Relaxed point defects in NaSn18Pb8Te27 (Fm-3m)

Each is one defect in a periodic cell, named by the atoms that it adds and removes. Nearby atoms may have rearranged, and its site needn't be the most stable one. Unless it was free, the lattice is the bulk crystal's, which may come from another functional.

One interstitial H atom (HNaPb8Sn18Te27), relaxed in r2SCAN with the lattice free:
55
Lattice="0.0046 -9.6233 -9.6493 -9.7808 -9.7809 0.1619 -9.6279 9.6278 0.0001" pbc="T T T"
Sn -3.311 -6.549 -9.588
Sn -6.55 -3.31 -9.588
Sn -6.43 -9.773 -9.481
Sn -16.259 -6.629 -9.485
Sn -9.775 -6.428 -9.481
Sn -12.97 -3.341 -9.53
Sn -9.823 -12.985 -9.44
Sn -12.986 -9.822 -9.44
Te -9.628 -9.627 -9.32
Te -6.412 -9.679 -6.451
Te -3.151 -6.456 -6.514
Te -9.68 -6.41 -6.451
Te -12.838 -3.208 -6.463
Te -6.457 -3.15 -6.514
Te -9.572 0.058 -6.47
Te -9.739 -12.89 -6.385
Sn -3.385 -9.76 -6.352
Te -12.892 -9.738 -6.385
Te -16.18 -6.551 -6.414
Sn -9.762 -3.383 -6.352
Pb -3.302 -3.301 -6.371
Pb -13.027 -6.587 -6.256
Pb -6.526 -6.524 -6.302
Pb -16.217 -3.397 -6.256
Sn -6.497 -0.075 -6.335
Sn -9.704 3.132 -6.335
Sn -9.867 -9.866 -6.072
Sn -9.826 -0.196 -3.534
Te -9.684 -3.203 -3.297
Te -12.832 -0.055 -3.297
Te -6.394 0.006 -3.294
Te -9.624 3.236 -3.294
Te -6.496 -6.495 -3.16
Te -3.155 -3.153 -3.207
Pb -6.467 3.163 -3.167
Te -9.684 -9.683 -3.106
Te -12.874 -6.554 -3.1
Pb -6.525 -3.345 -3.101
Te -16.183 -3.245 -3.1
Sn -3.356 -0.075 -3.075
Pb -12.975 3.104 -3.101
Sn -9.704 6.273 -3.075
Sn -9.801 -6.614 -2.98
Pb -13.025 -3.396 -3.029
Sn -16.244 -0.172 -2.98
H -9.643 -0.014 -1.415
Te -3.243 0.042 -0.059
Te -9.587 6.387 -0.059
Te -9.687 -6.481 0.046
Te -6.403 -3.214 0.04
Te -16.11 -0.058 0.046
Na -0.024 -0.023 -0.026
Te -12.844 3.226 0.04
Te -6.372 3.258 -0.023
Te -12.884 -3.254 0.1
